Relaxed surfaces of Ni4Ga3ZnPb (P4/nmm)

Miller indices refer to the conventional cell with roughly a = 4.1 Å, c = 14.4 Å. A slab's termination, or an adsorbate's site, needn't be the most stable one. Unless it was free, the lattice is the bulk crystal's, which may come from another functional.

A (001) slab (6 Ga, 8 Ni, 2 Pb and 2 Zn atoms), relaxed in PBEsol:
18
Lattice="4.1271 0 0 0 4.1271 0 0 0 26.5469" pbc="T T F"
Pb 3.095 3.095 7.091
Zn 1.032 1.032 7.827
Ni 3.095 1.032 9.165
Ni 1.032 3.095 9.165
Ga 3.095 3.095 10.426
Ga 1.032 1.032 10.512
Ni 3.095 1.032 11.902
Ni 1.032 3.095 11.902
Ga 1.032 1.032 13.293
Ga 3.095 3.095 13.254
Ni 3.095 1.032 14.645
Ni 1.032 3.095 14.645
Ga 3.095 3.095 16.035
Ga 1.032 1.032 16.121
Ni 3.095 1.032 17.382
Ni 1.032 3.095 17.382
Zn 3.095 3.095 18.72
Pb 1.032 1.032 19.456
